Relaxed structures from a DFT study of the aqueous cleavage of the Si-Si bond of Si(OH)-Si across the dimer of a nine-atom cage cut from Si(100) and capped with H (a cluster model of silicon) by HF; 3 further explicit waters

They can include metastable forms and fragments. Learned potentials proposed many of the starting structures.

The reactants' complex (1 F, 21 H, 4 O and 9 Si atoms, singlet), relaxed in B3LYP-D4 in a continuum of water:
35
pbc="F F F"
O 1.684 -0.832 -1.4
Si 1.027 -0.421 0.082
Si 2.216 1.341 1.087
Si 0.558 2.241 2.489
Si -0.065 0.645 4.102
Si -0.722 -1.386 3.111
Si 0.976 -2.154 1.679
Si -2.404 -0.972 1.524
Si -1.229 0.348 -0.028
Si -1.176 2.498 0.924
F -1.399 -1.404 -4.192
O 0.373 -2.778 -2.643
O 1.611 1.215 -3.217
O -0.865 0.936 -4.134
H 1.223 -1.582 -1.88
H 2.632 2.359 0.082
H 3.427 0.871 1.812
H 0.971 3.51 3.151
H 1.082 0.4 5.021
H -1.189 1.182 4.918
H -1.108 -2.37 4.161
H 2.286 -2.359 2.354
H 0.559 -3.446 1.063
H -3.597 -0.277 2.08
H -2.851 -2.259 0.921
H -1.805 0.313 -1.4
H -0.797 3.534 -0.077
H -2.477 2.889 1.531
H -1.174 -0.394 -4.156
H -0.312 -2.335 -3.191
H -0.121 -3.309 -1.999
H 1.736 0.459 -2.593
H 2.289 1.102 -3.901
H 0.074 1.058 -3.799
H -1.434 1.379 -3.484

The products' complex (1 F, 21 H, 4 O and 9 Si atoms, singlet), relaxed in B3LYP-D4 in a continuum of water:
35
pbc="F F F"
O -0.597 -1.708 0.745
Si -0.015 -1.012 2.107
Si 2.31 -0.826 1.827
Si 2.809 0.947 0.371
Si 1.869 2.918 1.233
Si -0.474 2.764 1.233
Si -1.159 0.988 2.611
Si -1.209 2.575 -0.989
Si -0.254 0.778 -2.163
Si 2.066 0.582 -1.83
F -0.294 -2.041 3.358
O -2.256 -3.173 -2.292
O -3.041 -1.631 -0.177
O 0.333 -3.264 -1.317
H -0.928 -0.482 -1.775
H 2.849 -2.114 1.308
H 2.935 -0.549 3.15
H 4.294 1.094 0.324
H 2.284 4.079 0.396
H 2.369 3.147 2.617
H -1.045 4.021 1.8
H -2.626 0.76 2.488
H -0.86 1.351 4.025
H -0.828 3.838 -1.684
H -2.694 2.467 -1.032
H -0.492 0.986 -3.62
H 2.512 -0.765 -2.29
H 2.738 1.596 -2.691
H 0.131 -2.682 -0.548
H -1.298 -3.222 -2.051
H -2.28 -2.688 -3.131
H -3.683 -2.126 0.354
H -1.565 -1.647 0.47
H -2.87 -2.193 -0.977
H 0.972 -2.767 -1.849

An intermediate (1 F, 21 H, 4 O and 9 Si atoms, singlet), relaxed in B3LYP-D4 in a continuum of water:
35
pbc="F F F"
O -2.245 1.352 0.154
Si -1.195 -0.002 0.285
Si -1.691 -2.033 1.385
Si 0.37 -3.17 1.256
Si 1.872 -2.216 2.792
Si 1.99 0.105 2.47
Si -0.173 1.006 2.283
Si 2.687 0.53 0.271
Si 0.843 -0.289 -0.929
Si 1.099 -2.627 -0.908
F -2.055 -0.653 -1.252
O -2.179 0.869 -3.392
O -0.583 2.772 -3.064
O -0.952 3.544 -0.715
H -0.694 3.109 -2.065
H -2.747 -2.873 0.746
H -2.087 -1.853 2.813
H 0.258 -4.639 1.498
H 3.217 -2.843 2.642
H 1.411 -2.51 4.181
H 2.885 0.716 3.498
H 0.044 2.488 2.163
H -0.919 0.84 3.573
H 3.968 -0.122 -0.124
H 2.862 2 0.079
H 0.799 0.223 -2.331
H 0.211 -3.272 -1.918
H 2.491 -3.089 -1.182
H -1.441 2.783 -0.298
H -2.129 0.245 -2.62
H -2.925 1.246 -0.531
H 0.327 2.439 -3.162
H -1.235 1.953 -3.212
H -1.956 0.342 -4.176
H -0.127 3.632 -0.21

An intermediate (1 F, 21 H, 4 O and 9 Si atoms, singlet), relaxed in B3LYP-D4 in a continuum of water:
35
pbc="F F F"
O -0.463 -1.999 -0.239
Si 0.384 -1.489 1.104
Si 2.707 -1.609 0.733
Si 3.405 0.261 -0.503
Si 2.861 2.153 0.775
Si 0.53 2.424 0.786
Si -0.413 0.585 1.907
Si -0.228 2.547 -1.436
Si -0.009 0.42 -2.42
Si 2.34 0.351 -2.599
F -0.033 -2.631 2.201
O -3.304 -0.15 -1.433
O -3.056 -2.301 -0.089
O -3.734 -1.977 2.365
H -0.437 -1.355 -1.019
H 3.016 -2.891 0.04
H 3.376 -1.625 2.065
H 4.89 0.172 -0.643
H 3.489 3.363 0.169
H 3.399 2.022 2.16
H 0.186 3.64 1.585
H -1.901 0.579 1.811
H -0.054 0.646 3.353
H 0.488 3.71 -2.054
H -1.662 2.972 -1.363
H -0.331 0.756 -3.863
H 2.793 -0.872 -3.335
H 2.986 1.493 -3.323
H -3.332 -1.163 2.712
H -3.505 0.631 -0.89
H -2.353 -0.049 -1.675
H -3.274 -1.429 -0.596
H -2.045 -2.323 -0.11
H -3.328 -2.175 0.894
H -3.39 -2.687 2.932
